Relaxed structures from a DFT study of these cases:
- tetrakis(dimethylamido)molybdenum adsorbed on a full inhibitor layer of aniline (bound by aniline → C6H6N* + ½ H2; 4.5 per nm²) on bare TiN(100)
- the reaction [C6H6N]* + Mo(NMe2)4 → NMe2* + [C6H6N]Mo(NMe2)3 (Mo(NMe2)4 = tetrakis(dimethylamido)molybdenum) at a full inhibitor layer of aniline (bound by aniline → C6H6N* + ½ H2; 4.5 per nm²) on bare TiN(100)
- the reaction Mo(NMe2)4 → C8H23MoN4* + H* (by C-H scission, on the surface's metal atoms; Mo(NMe2)4 = tetrakis(dimethylamido)molybdenum) at a full inhibitor layer of aniline (bound by aniline → C6H6N* + ½ H2; 4.5 per nm²) on bare TiN(100)
- tetrakis(dimethylamido)molybdenum adsorbed on a full inhibitor layer of aniline (bound by aniline → C6H6N* + ½ H2; 4.5 per nm²), less one molecule per cell, on bare TiN(100)
- the reaction Mo(NMe2)4 → C8H23MoN4* + H* (by C-H scission, on the surface's metal atoms; Mo(NMe2)4 = tetrakis(dimethylamido)molybdenum) at a full inhibitor layer of aniline (bound by aniline → C6H6N* + ½ H2; 4.5 per nm²), less one molecule per cell, on bare TiN(100)
- the reaction [C6H5N]H* + Mo(NMe2)4 → [C6H5N]Mo(NMe2)3* + HNMe2 (Mo(NMe2)4 = tetrakis(dimethylamido)molybdenum) at a full inhibitor layer of aniline (bound by aniline → C6H6N* + ½ H2; 4.5 per nm²), less one molecule per cell, on bare TiN(100)

They can include metastable forms and reference structures, such as a clean host or a free molecule. Learned potentials proposed many of the starting structures, and made any amorphous part.

A slab (C56H72MoN92Ti80), relaxed in r2SCAN+rVV10 with the first 80 atoms held:
301
Lattice="13.3585 0 0 0 13.3585 0 0 0 32.5" pbc="T T F"
N 0 0 6
N 6.679 0 6
Ti 4.676 0.668 6
Ti 11.355 0.668 6
N 2.672 1.336 6
N 9.351 1.336 6
Ti 0.668 2.004 6
Ti 7.347 2.004 6
N 5.343 2.672 6
N 12.023 2.672 6
Ti 3.34 3.34 6
Ti 10.019 3.34 6
N 1.336 4.008 6
N 8.015 4.008 6
Ti 6.011 4.676 6
Ti 12.691 4.676 6
N 4.008 5.343 6
N 10.687 5.343 6
Ti 2.004 6.011 6
Ti 8.683 6.011 6
N 0 6.679 6
N 6.679 6.679 6
Ti 4.676 7.347 6
Ti 11.355 7.347 6
N 2.672 8.015 6
N 9.351 8.015 6
Ti 0.668 8.683 6
Ti 7.347 8.683 6
N 5.343 9.351 6
N 12.023 9.351 6
Ti 3.34 10.019 6
Ti 10.019 10.019 6
N 1.336 10.687 6
N 8.015 10.687 6
Ti 6.011 11.355 6
Ti 12.691 11.355 6
N 4.008 12.023 6
N 10.687 12.023 6
Ti 2.004 12.691 6
Ti 8.683 12.691 6
Ti 0 0 8.112
Ti 6.679 0 8.112
N 4.676 0.668 8.112
N 11.355 0.668 8.112
Ti 2.672 1.336 8.112
Ti 9.351 1.336 8.112
N 0.668 2.004 8.112
N 7.347 2.004 8.112
Ti 5.343 2.672 8.112
Ti 12.023 2.672 8.112
N 3.34 3.34 8.112
N 10.019 3.34 8.112
Ti 1.336 4.008 8.112
Ti 8.015 4.008 8.112
N 6.011 4.676 8.112
N 12.691 4.676 8.112
Ti 4.008 5.343 8.112
Ti 10.687 5.343 8.112
N 2.004 6.011 8.112
N 8.683 6.011 8.112
Ti 0 6.679 8.112
Ti 6.679 6.679 8.112
N 4.676 7.347 8.112
N 11.355 7.347 8.112
Ti 2.672 8.015 8.112
Ti 9.351 8.015 8.112
N 0.668 8.683 8.112
N 7.347 8.683 8.112
Ti 5.343 9.351 8.112
Ti 12.023 9.351 8.112
N 3.34 10.019 8.112
N 10.019 10.019 8.112
Ti 1.336 10.687 8.112
Ti 8.015 10.687 8.112
N 6.011 11.355 8.112
N 12.691 11.355 8.112
Ti 4.008 12.023 8.112
Ti 10.687 12.023 8.112
N 2.004 12.691 8.112
N 8.683 12.691 8.112
Ti 4.7 0.652 10.222
Ti 11.378 0.652 10.222
N 2.678 1.33 10.238
N 9.357 1.33 10.238
Ti 0.669 2.003 10.232
Ti 7.348 2.002 10.234
N 5.337 2.677 10.242
N 12.017 2.678 10.241
Ti 3.311 3.355 10.223
Ti 9.989 3.353 10.224
Ti 6.055 4.684 10.23
Ti 12.735 4.686 10.231
N 4.007 5.343 10.249
N 10.686 5.342 10.248
Ti 1.961 6.004 10.222
Ti 8.64 6.003 10.221
Ti 4.7 7.33 10.221
Ti 11.38 7.33 10.22
N 2.678 8.009 10.236
N 9.358 8.008 10.235
Ti 0.671 8.683 10.231
Ti 7.351 8.684 10.229
N 5.339 9.357 10.24
N 12.018 9.357 10.24
Ti 3.313 10.034 10.221
Ti 9.993 10.034 10.219
Ti 6.057 11.367 10.23
Ti 12.735 11.366 10.23
N 4.008 12.023 10.247
N 10.687 12.023 10.248
Ti 1.961 12.684 10.221
Ti 8.64 12.685 10.222
N 6.677 0.007 10.261
N 13.356 0.007 10.26
N 1.338 4.002 10.256
N 8.017 4 10.257
N 6.677 6.685 10.258
N 13.356 6.685 10.259
N 1.339 10.681 10.255
N 8.019 10.682 10.254
Ti 2.663 1.34 12.224
Ti 9.341 1.341 12.225
Ti 5.35 2.665 12.226
Ti 12.031 2.664 12.225
Ti 4.002 5.347 12.239
Ti 10.678 5.344 12.237
Ti 2.665 8.022 12.221
Ti 9.345 8.022 12.22
Ti 5.355 9.341 12.222
Ti 12.032 9.344 12.223
Ti 4 12.023 12.236
Ti 10.682 12.025 12.237
N 4.646 0.668 12.329
N 11.325 0.669 12.33
N 0.671 2.006 12.331
N 7.346 2.002 12.338
N 3.36 3.333 12.338
N 10.038 3.332 12.341
N 6.003 4.678 12.347
N 12.684 4.678 12.343
N 2.015 6.017 12.325
N 8.695 6.015 12.325
N 4.648 7.348 12.328
N 11.325 7.348 12.324
N 0.671 8.687 12.332
N 7.354 8.69 12.324
N 3.363 10.01 12.335
N 10.043 10.009 12.33
N 6.01 11.358 12.335
N 12.683 11.359 12.344
N 2.016 12.695 12.325
N 8.693 12.696 12.327
Ti 1.37 4.002 12.527
Ti 8.045 4 12.533
Ti 6.655 6.667 12.504
Ti 13.327 6.667 12.515
Ti 1.368 10.683 12.527
Ti 8.055 10.682 12.526
Ti 6.648 13.349 12.527
Ti 13.33 13.349 12.516
H 9.506 1.752 14.445
H 2.749 8.398 14.438
H 9.566 8.422 14.441
N 6.561 0.151 14.516
N 13.283 0.195 14.495
H 2.925 1.811 14.465
N 1.423 4.046 14.499
N 8.086 4.038 14.506
N 6.619 6.892 14.474
N 13.249 6.855 14.489
N 1.438 10.746 14.496
N 8.159 10.729 14.493
H 5.172 11.232 14.481
H 11.816 4.589 14.612
H 11.866 11.282 14.638
H 5.151 4.656 14.682
H 7.194 7.692 14.73
H 0.471 1.011 14.765
H 7.089 0.963 14.832
H 1.004 4.922 14.81
H 7.69 4.923 14.823
H 0.443 7.664 14.771
H 1.08 11.648 14.807
H 7.782 11.62 14.813
C 9.127 2.037 15.425
C 2.519 2.084 15.438
C 2.396 8.71 15.419
C 9.182 8.718 15.416
C 11.875 5.138 15.547
C 5.247 11.69 15.461
C 8.419 3.248 15.571
C 1.769 3.271 15.57
C 5.192 5.259 15.585
C 12.606 6.343 15.592
C 5.944 6.45 15.585
C 8.497 9.941 15.559
C 1.749 9.953 15.564
C 11.927 11.835 15.571
C 5.955 12.904 15.592
C 12.653 13.043 15.606
H 10.002 0.315 16.344
H 3.19 6.951 16.336
H 9.995 6.97 16.343
H 3.443 0.402 16.387
H 4.283 10.052 16.438
C 9.463 1.24 16.508
C 2.865 1.307 16.534
C 2.699 7.902 16.502
C 9.483 7.911 16.503
H 10.827 3.634 16.645
C 4.771 11.008 16.569
H 4.063 3.856 16.734
C 11.34 4.585 16.702
H 10.892 10.332 16.682
C 11.4 11.286 16.731
C 4.604 4.793 16.753
C 12.716 6.991 16.841
C 6.04 7.167 16.797
H 6.596 8.097 16.811
C 6.079 0.08 16.894
C 12.769 0.338 16.851
H 13.299 1.283 16.898
C 1.397 3.645 16.883
C 8.088 3.628 16.893
H 13.242 7.937 16.894
C 8.173 10.333 16.877
C 1.444 10.354 16.885
H 6.588 1.03 17.025
H 0.833 4.56 17.025
H 7.561 4.565 17.05
H 0.961 11.313 17.04
H 7.67 11.281 17.028
C 9.131 1.639 17.798
C 2.493 1.7 17.815
C 2.381 8.315 17.791
C 9.142 8.313 17.789
C 4.944 11.526 17.846
C 11.485 5.221 17.93
C 4.717 5.508 17.941
C 8.45 2.844 17.974
C 1.759 2.876 17.974
C 12.172 6.433 17.984
C 5.44 6.698 17.95
C 1.758 9.549 17.966
C 8.495 9.536 17.962
C 11.539 11.934 17.954
C 5.584 12.754 17.994
C 12.224 13.147 17.999
H 9.406 1.022 18.644
H 2.613 7.679 18.636
H 9.378 7.68 18.636
H 2.782 1.108 18.674
H 4.589 10.969 18.704
H 11.066 4.777 18.825
H 4.238 5.145 18.841
H 12.33 0.322 18.938
H 4.676 2.739 18.9
H 12.283 6.958 18.927
H 5.529 7.278 18.863
H 11.118 11.495 18.851
H 1.455 3.196 18.966
H 8.201 3.182 18.974
H 1.5 9.89 18.963
H 8.227 9.874 18.958
H 5.702 13.174 18.987
H 1.578 12.793 19.513
H 5.987 1.78 19.604
C 5.334 2.635 19.77
H 5.957 3.536 19.817
H 3.192 12.135 19.82
C 2.256 12.426 20.295
H 3.152 3.969 20.551
H 7.522 13.049 20.609
H 1.794 11.53 20.733
H 5.989 11.064 20.762
H 0.685 1.123 21.015
N 4.593 2.482 21.015
N 2.493 0.061 21.329
C 3.854 3.691 21.349
C 7.035 0.051 21.526
H 7.091 1.141 21.535
H 4.541 4.536 21.494
N 5.646 12.974 21.576
H 4.501 11.22 21.714
C 5.547 11.526 21.655
C 1.245 0.627 21.82
Mo 4.178 0.822 21.907
H 0.599 13.2 22.236
H 3.288 3.55 22.273
H 7.608 13.025 22.38
H 6.079 11.13 22.531
H 1.44 1.357 22.608
N 4.022 1.17 23.81
H 5.32 2.816 23.797
H 2.804 12.859 24.169
C 4.844 2.141 24.509
C 3.387 0.236 24.725
H 5.63 1.659 25.107
H 4.232 2.742 25.196
H 4.122 13.061 25.344
H 2.706 0.764 25.407

A slab (C56H72MoN92Ti80), relaxed in r2SCAN+rVV10 with the first 80 atoms held:
301
Lattice="13.3585 0 0 0 13.3585 0 0 0 32.5" pbc="T T F"
N 0 0 6
N 6.679 0 6
Ti 4.676 0.668 6
Ti 11.355 0.668 6
N 2.672 1.336 6
N 9.351 1.336 6
Ti 0.668 2.004 6
Ti 7.347 2.004 6
N 5.343 2.672 6
N 12.023 2.672 6
Ti 3.34 3.34 6
Ti 10.019 3.34 6
N 1.336 4.008 6
N 8.015 4.008 6
Ti 6.011 4.676 6
Ti 12.691 4.676 6
N 4.008 5.343 6
N 10.687 5.343 6
Ti 2.004 6.011 6
Ti 8.683 6.011 6
N 0 6.679 6
N 6.679 6.679 6
Ti 4.676 7.347 6
Ti 11.355 7.347 6
N 2.672 8.015 6
N 9.351 8.015 6
Ti 0.668 8.683 6
Ti 7.347 8.683 6
N 5.343 9.351 6
N 12.023 9.351 6
Ti 3.34 10.019 6
Ti 10.019 10.019 6
N 1.336 10.687 6
N 8.015 10.687 6
Ti 6.011 11.355 6
Ti 12.691 11.355 6
N 4.008 12.023 6
N 10.687 12.023 6
Ti 2.004 12.691 6
Ti 8.683 12.691 6
Ti 0 0 8.112
Ti 6.679 0 8.112
N 4.676 0.668 8.112
N 11.355 0.668 8.112
Ti 2.672 1.336 8.112
Ti 9.351 1.336 8.112
N 0.668 2.004 8.112
N 7.347 2.004 8.112
Ti 5.343 2.672 8.112
Ti 12.023 2.672 8.112
N 3.34 3.34 8.112
N 10.019 3.34 8.112
Ti 1.336 4.008 8.112
Ti 8.015 4.008 8.112
N 6.011 4.676 8.112
N 12.691 4.676 8.112
Ti 4.008 5.343 8.112
Ti 10.687 5.343 8.112
N 2.004 6.011 8.112
N 8.683 6.011 8.112
Ti 0 6.679 8.112
Ti 6.679 6.679 8.112
N 4.676 7.347 8.112
N 11.355 7.347 8.112
Ti 2.672 8.015 8.112
Ti 9.351 8.015 8.112
N 0.668 8.683 8.112
N 7.347 8.683 8.112
Ti 5.343 9.351 8.112
Ti 12.023 9.351 8.112
N 3.34 10.019 8.112
N 10.019 10.019 8.112
Ti 1.336 10.687 8.112
Ti 8.015 10.687 8.112
N 6.011 11.355 8.112
N 12.691 11.355 8.112
Ti 4.008 12.023 8.112
Ti 10.687 12.023 8.112
N 2.004 12.691 8.112
N 8.683 12.691 8.112
Ti 4.699 0.651 10.224
Ti 11.379 0.652 10.221
N 2.678 1.329 10.237
N 9.357 1.329 10.236
Ti 0.67 2.003 10.233
Ti 7.349 2.001 10.232
N 5.338 2.677 10.241
N 12.018 2.678 10.242
Ti 3.311 3.353 10.222
Ti 9.991 3.354 10.223
Ti 6.056 4.685 10.229
Ti 12.735 4.686 10.231
N 4.007 5.343 10.248
N 10.687 5.343 10.248
Ti 1.961 6.004 10.221
Ti 8.641 6.005 10.221
Ti 4.7 7.331 10.221
Ti 11.378 7.331 10.222
N 2.678 8.009 10.236
N 9.357 8.009 10.236
Ti 0.67 8.682 10.231
Ti 7.35 8.683 10.231
N 5.338 9.357 10.241
N 12.018 9.357 10.241
Ti 3.312 10.034 10.223
Ti 9.991 10.033 10.222
Ti 6.056 11.366 10.232
Ti 12.735 11.365 10.23
N 4.008 12.022 10.248
N 10.687 12.022 10.248
Ti 1.961 12.684 10.222
Ti 8.64 12.684 10.222
N 6.677 0.006 10.262
N 13.356 0.006 10.26
N 1.339 4.002 10.256
N 8.018 4.001 10.255
N 6.676 6.685 10.259
N 13.356 6.685 10.259
N 1.339 10.681 10.256
N 8.018 10.681 10.256
Ti 2.661 1.341 12.226
Ti 9.344 1.342 12.222
Ti 5.352 2.663 12.224
Ti 12.032 2.664 12.226
Ti 4.002 5.346 12.237
Ti 10.68 5.345 12.237
Ti 2.664 8.021 12.222
Ti 9.341 8.02 12.225
Ti 5.353 9.342 12.224
Ti 12.032 9.343 12.223
Ti 4.002 12.025 12.238
Ti 10.681 12.025 12.237
N 4.648 0.668 12.331
N 11.326 0.669 12.327
N 0.671 2.007 12.332
N 7.35 2.004 12.331
N 3.362 3.332 12.332
N 10.039 3.332 12.338
N 6.003 4.678 12.341
N 12.685 4.679 12.344
N 2.016 6.017 12.323
N 8.694 6.016 12.323
N 4.646 7.348 12.327
N 11.325 7.347 12.326
N 0.671 8.686 12.329
N 7.35 8.685 12.329
N 3.361 10.011 12.336
N 10.041 10.011 12.332
N 6.007 11.358 12.344
N 12.684 11.358 12.342
N 2.015 12.695 12.326
N 8.695 12.695 12.327
Ti 1.372 4.005 12.526
Ti 8.045 4.002 12.524
Ti 6.65 6.667 12.51
Ti 13.33 6.668 12.515
Ti 1.369 10.681 12.529
Ti 8.05 10.682 12.528
Ti 6.652 13.348 12.522
Ti 13.328 13.347 12.515
H 2.95 1.809 14.413
H 9.471 1.753 14.449
H 2.838 8.433 14.449
H 9.632 8.468 14.412
N 6.602 0.178 14.507
N 13.268 0.179 14.492
N 1.454 4.047 14.498
N 8.089 4.058 14.493
N 6.593 6.861 14.485
N 13.276 6.87 14.487
N 1.425 10.727 14.497
N 8.126 10.705 14.499
H 5.156 4.596 14.631
H 11.861 4.596 14.618
H 5.131 11.303 14.576
H 11.798 11.292 14.614
H 0.476 0.978 14.772
H 7.162 0.979 14.795
H 1.058 4.926 14.828
H 7.696 4.949 14.796
H 0.465 7.684 14.761
H 7.155 7.664 14.76
H 1.036 11.615 14.81
H 7.725 11.579 14.835
C 2.521 2.047 15.386
C 9.155 2.086 15.435
C 2.456 8.725 15.426
C 9.196 8.701 15.383
C 8.462 9.893 15.549
C 5.218 11.812 15.531
C 1.793 3.243 15.55
C 8.456 3.302 15.57
C 11.929 5.141 15.555
C 5.208 5.161 15.557
C 12.652 6.35 15.597
C 5.941 6.365 15.589
C 1.756 9.94 15.566
C 11.877 11.834 15.552
C 5.982 12.996 15.609
C 12.629 13.026 15.597
H 3.38 0.302 16.282
H 10.062 6.959 16.274
H 10.086 0.409 16.38
H 3.308 6.999 16.356
C 2.831 1.22 16.456
C 9.55 1.337 16.531
C 2.779 7.931 16.515
C 9.507 7.872 16.451
H 4.133 10.3 16.579
H 10.899 3.631 16.658
H 4.138 3.685 16.673
C 4.657 4.633 16.717
C 11.406 4.584 16.713
H 10.817 10.34 16.652
C 4.676 11.23 16.667
C 11.346 11.282 16.709
C 12.763 0.303 16.85
C 6.046 7.031 16.828
C 12.771 6.995 16.845
C 6.143 0.221 16.885
H 13.308 1.238 16.902
C 1.438 3.592 16.874
C 8.165 3.725 16.888
H 13.296 7.942 16.895
H 6.581 7.973 16.867
C 8.094 10.228 16.872
C 1.421 10.329 16.883
H 6.72 1.136 16.975
H 0.906 4.522 17.043
H 7.633 4.66 17.03
H 7.543 11.148 17.039
H 0.898 11.268 17.033
C 2.451 1.575 17.744
C 9.127 8.22 17.741
C 9.282 1.792 17.817
C 2.439 8.335 17.8
C 1.769 2.776 17.941
C 11.554 5.221 17.94
C 4.785 5.297 17.932
C 8.429 9.411 17.937
C 4.85 11.815 17.917
C 11.514 11.907 17.94
C 8.584 2.987 17.98
C 12.237 6.435 17.992
C 5.483 6.502 17.974
C 1.764 9.544 17.97
C 5.59 12.992 18.011
C 12.223 13.105 17.996
H 2.678 0.918 18.573
H 9.373 7.572 18.572
H 2.693 7.712 18.649
H 9.631 1.228 18.67
H 11.143 4.774 18.837
H 4.335 4.883 18.825
H 4.416 11.354 18.796
H 11.104 11.457 18.836
H 12.358 0.261 18.943
H 1.475 3.076 18.942
H 5.584 7.045 18.909
H 12.353 6.959 18.935
H 8.125 9.702 18.937
H 5.751 0.092 18.982
H 8.375 3.359 18.979
H 1.491 9.879 18.965
H 4.892 2.125 19.212
H 7.979 12.205 19.181
H 6.342 2.82 19.957
H 8.976 13.337 20.108
C 5.322 2.492 20.153
C 8.434 12.396 20.161
H 6.243 10.917 20.401
H 9.157 11.592 20.356
H 3.66 0.363 20.465
H 4.732 3.365 20.462
N 5.298 1.488 21.207
N 7.45 12.449 21.23
C 6.725 11.192 21.348
C 3.972 0.906 21.366
H 10.282 2.097 21.542
H 8.598 3.983 21.532
H 3.225 1.688 21.556
H 7.409 10.376 21.622
Mo 6.82 0.698 22.099
N 8.258 1.986 22.124
H 5.958 11.265 22.123
H 3.961 0.212 22.209
H 6.986 3.656 22.189
H 9.785 0.55 22.251
C 9.656 1.631 22.315
C 8.045 3.415 22.293
H 10.03 1.97 23.291
H 8.389 3.763 23.277
N 6.283 0.235 23.905
H 4.905 1.808 24.074
H 7.657 12.021 24.096
C 5.403 1.07 24.705
C 6.986 12.616 24.717
H 4.63 0.462 25.195
H 6.276 11.934 25.204
H 5.951 1.603 25.495
H 7.578 13.093 25.511

A slab (C50H66MoN91Ti80), relaxed in r2SCAN+rVV10 with the first 80 atoms held:
288
Lattice="13.3585 0 0 0 13.3585 0 0 0 30" pbc="T T F"
N 0 0 6
N 6.679 0 6
Ti 4.676 0.668 6
Ti 11.355 0.668 6
N 2.672 1.336 6
N 9.351 1.336 6
Ti 0.668 2.004 6
Ti 7.347 2.004 6
N 5.343 2.672 6
N 12.023 2.672 6
Ti 3.34 3.34 6
Ti 10.019 3.34 6
N 1.336 4.008 6
N 8.015 4.008 6
Ti 6.011 4.676 6
Ti 12.691 4.676 6
N 4.008 5.343 6
N 10.687 5.343 6
Ti 2.004 6.011 6
Ti 8.683 6.011 6
N 0 6.679 6
N 6.679 6.679 6
Ti 4.676 7.347 6
Ti 11.355 7.347 6
N 2.672 8.015 6
N 9.351 8.015 6
Ti 0.668 8.683 6
Ti 7.347 8.683 6
N 5.343 9.351 6
N 12.023 9.351 6
Ti 3.34 10.019 6
Ti 10.019 10.019 6
N 1.336 10.687 6
N 8.015 10.687 6
Ti 6.011 11.355 6
Ti 12.691 11.355 6
N 4.008 12.023 6
N 10.687 12.023 6
Ti 2.004 12.691 6
Ti 8.683 12.691 6
Ti 0 0 8.112
Ti 6.679 0 8.112
N 4.676 0.668 8.112
N 11.355 0.668 8.112
Ti 2.672 1.336 8.112
Ti 9.351 1.336 8.112
N 0.668 2.004 8.112
N 7.347 2.004 8.112
Ti 5.343 2.672 8.112
Ti 12.023 2.672 8.112
N 3.34 3.34 8.112
N 10.019 3.34 8.112
Ti 1.336 4.008 8.112
Ti 8.015 4.008 8.112
N 6.011 4.676 8.112
N 12.691 4.676 8.112
Ti 4.008 5.343 8.112
Ti 10.687 5.343 8.112
N 2.004 6.011 8.112
N 8.683 6.011 8.112
Ti 0 6.679 8.112
Ti 6.679 6.679 8.112
N 4.676 7.347 8.112
N 11.355 7.347 8.112
Ti 2.672 8.015 8.112
Ti 9.351 8.015 8.112
N 0.668 8.683 8.112
N 7.347 8.683 8.112
Ti 5.343 9.351 8.112
Ti 12.023 9.351 8.112
N 3.34 10.019 8.112
N 10.019 10.019 8.112
Ti 1.336 10.687 8.112
Ti 8.015 10.687 8.112
N 6.011 11.355 8.112
N 12.691 11.355 8.112
Ti 4.008 12.023 8.112
Ti 10.687 12.023 8.112
N 2.004 12.691 8.112
N 8.683 12.691 8.112
N 0 0.005 10.239
Ti 4.701 0.653 10.218
Ti 11.353 0.663 10.23
N 2.68 1.33 10.237
N 9.353 1.331 10.239
Ti 0.681 2.031 10.218
Ti 7.357 1.999 10.238
N 5.343 2.677 10.241
N 12.017 2.677 10.24
Ti 3.317 3.351 10.22
Ti 9.993 3.356 10.219
Ti 6.056 4.686 10.229
Ti 12.726 4.686 10.227
N 4.007 5.343 10.247
N 10.684 5.346 10.248
Ti 1.96 6 10.22
Ti 8.641 6.007 10.223
Ti 4.698 7.332 10.219
Ti 11.374 7.335 10.226
N 2.676 8.007 10.234
N 9.354 8.009 10.24
Ti 0.67 8.684 10.231
Ti 7.35 8.681 10.236
N 12.015 9.35 10.24
N 5.338 9.358 10.241
Ti 3.311 10.034 10.224
Ti 9.989 10.031 10.222
Ti 12.728 11.336 10.224
Ti 6.051 11.369 10.238
N 4.014 12.021 10.245
N 10.688 12.022 10.246
Ti 1.991 12.674 10.225
Ti 8.643 12.681 10.222
N 6.679 0.006 10.264
N 1.338 4.007 10.252
N 8.018 4.001 10.257
N 6.676 6.686 10.258
N 13.353 6.686 10.257
N 1.338 10.682 10.26
N 8.015 10.681 10.259
Ti 9.36 1.335 12.229
Ti 2.677 1.352 12.227
Ti 5.352 2.663 12.223
Ti 12.029 2.662 12.225
Ti 3.992 5.34 12.235
Ti 10.68 5.346 12.237
Ti 2.66 8.022 12.219
Ti 9.333 8.018 12.239
Ti 5.353 9.348 12.223
Ti 12.034 9.352 12.228
Ti 3.989 12.029 12.242
Ti 10.693 12.026 12.231
Ti 13.355 13.352 12.224
N 4.648 0.669 12.323
N 0.663 1.993 12.344
N 7.352 2.006 12.343
N 3.362 3.329 12.341
N 10.042 3.328 12.34
N 6.004 4.676 12.329
N 12.678 4.676 12.337
N 2.015 6.016 12.321
N 8.69 6.016 12.326
N 4.638 7.348 12.316
N 11.325 7.348 12.332
N 0.671 8.688 12.335
N 7.344 8.686 12.34
N 3.356 10.013 12.343
N 10.043 10.017 12.327
N 8.699 12.696 12.336
N 11.359 0.666 12.395
N 6.008 11.357 12.352
N 12.682 11.36 12.366
N 2.003 12.705 12.354
Ti 1.353 3.987 12.504
Ti 8.051 3.999 12.517
Ti 6.644 6.664 12.498
Ti 13.331 6.661 12.493
Ti 1.36 10.684 12.518
Ti 8.056 10.691 12.518
Ti 6.65 13.344 12.521
H 2.857 8.477 14.394
H 9.782 8.547 14.357
N 6.551 0.186 14.506
H 2.169 1.481 14.484
N 1.401 4.063 14.474
N 8.122 4.111 14.49
H 5.305 4.437 14.527
N 6.512 6.83 14.475
N 13.298 6.83 14.475
N 1.426 10.748 14.534
N 8.16 10.698 14.513
H 9.202 1.644 14.611
H 11.865 4.558 14.636
H 5.163 11.254 14.618
H 7.798 5.046 14.742
H 0.493 7.64 14.748
H 7.05 1.029 14.783
H 1.111 4.998 14.758
H 6.983 7.679 14.78
H 7.713 11.53 14.893
H 1.033 11.612 14.896
C 9.186 8.619 15.267
C 2.212 1.985 15.447
C 2.461 8.712 15.378
C 5.273 4.976 15.465
C 5.857 6.256 15.539
C 8.418 9.783 15.496
C 8.948 2.091 15.57
C 1.759 3.318 15.556
C 8.385 3.384 15.612
C 11.907 5.137 15.553
C 12.642 6.339 15.576
C 1.774 9.93 15.571
C 5.2 11.805 15.553
C 5.907 13.025 15.602
H 10.706 11.04 15.733
H 12.407 10.545 15.811
H 11.977 12.274 15.828
H 9.919 6.75 16.01
H 3.263 6.917 16.214
C 9.34 7.638 16.238
C 11.681 11.283 16.176
H 3.02 0.259 16.425
H 13.024 0.573 16.407
H 11.595 1.634 16.402
C 2.755 7.85 16.423
H 4.418 3.335 16.527
C 2.647 1.27 16.552
C 4.802 4.344 16.605
H 4.174 10.278 16.641
H 9.637 0.378 16.653
C 9.215 1.377 16.729
H 10.772 3.715 16.67
C 11.32 4.646 16.711
C 4.662 11.242 16.702
C 5.819 6.911 16.785
C 12.734 7.02 16.806
H 6.184 7.927 16.842
H 13.293 7.946 16.834
C 7.924 9.957 16.811
C 5.977 0.323 16.852
H 6.48 1.282 16.913
C 12.509 1.371 16.944
H 13.167 2.241 16.941
C 1.691 3.865 16.858
C 8.107 3.914 16.894
C 1.465 10.258 16.913
H 1.319 4.878 16.977
H 7.678 4.908 16.962
H 7.351 10.851 17.033
H 0.978 11.207 17.12
C 8.789 7.806 17.502
H 10.698 9.343 17.559
N 11.575 11.262 17.626
C 2.416 8.187 17.728
C 2.616 1.85 17.818
C 4.852 4.975 17.844
C 8.116 8.993 17.784
C 11.425 5.33 17.916
C 5.346 6.273 17.917
C 4.776 11.883 17.932
C 8.956 1.93 17.978
C 2.11 3.141 17.958
C 8.392 3.203 18.043
C 12.14 6.524 17.951
C 1.783 9.406 17.957
C 5.432 13.112 17.989
H 12.372 9.382 18.141
C 11.415 9.91 18.153
N 12.246 0.963 18.316
H 8.908 7.036 18.253
H 8.883 11.957 18.33
H 2.642 7.51 18.543
H 2.995 1.308 18.674
H 4.501 4.462 18.731
H 10.946 4.946 18.808
H 7.697 9.155 18.773
H 4.365 11.428 18.825
H 5.518 0.284 18.933
H 9.198 1.381 18.878
H 2.068 3.604 18.938
H 5.36 6.802 18.865
H 12.229 7.078 18.88
H 1.388 13.187 18.936
H 8.169 3.651 19.006
H 1.514 9.693 18.968
Mo 11.816 12.584 18.977
H 11.392 2.734 19.084
H 13.161 2.644 19.201
H 11.041 9.944 19.182
C 12.236 2.063 19.271
C 8.81 12.192 19.389
H 8.088 13.01 19.508
H 2.006 11.688 19.644
C 1.354 12.553 19.82
H 8.4 11.313 19.907
N 10.115 12.527 19.928
N 13.345 12.159 20.105
H 12.147 1.676 20.292
H 1.774 13.119 20.664
H 0.488 10.349 21.078
C 13.247 11.257 21.234
C 10.052 12.923 21.321
H 12.211 10.952 21.396
H 9.417 0.452 21.457
H 11.048 13.157 21.704
H 9.632 12.119 21.942
H 0.251 11.734 22.156
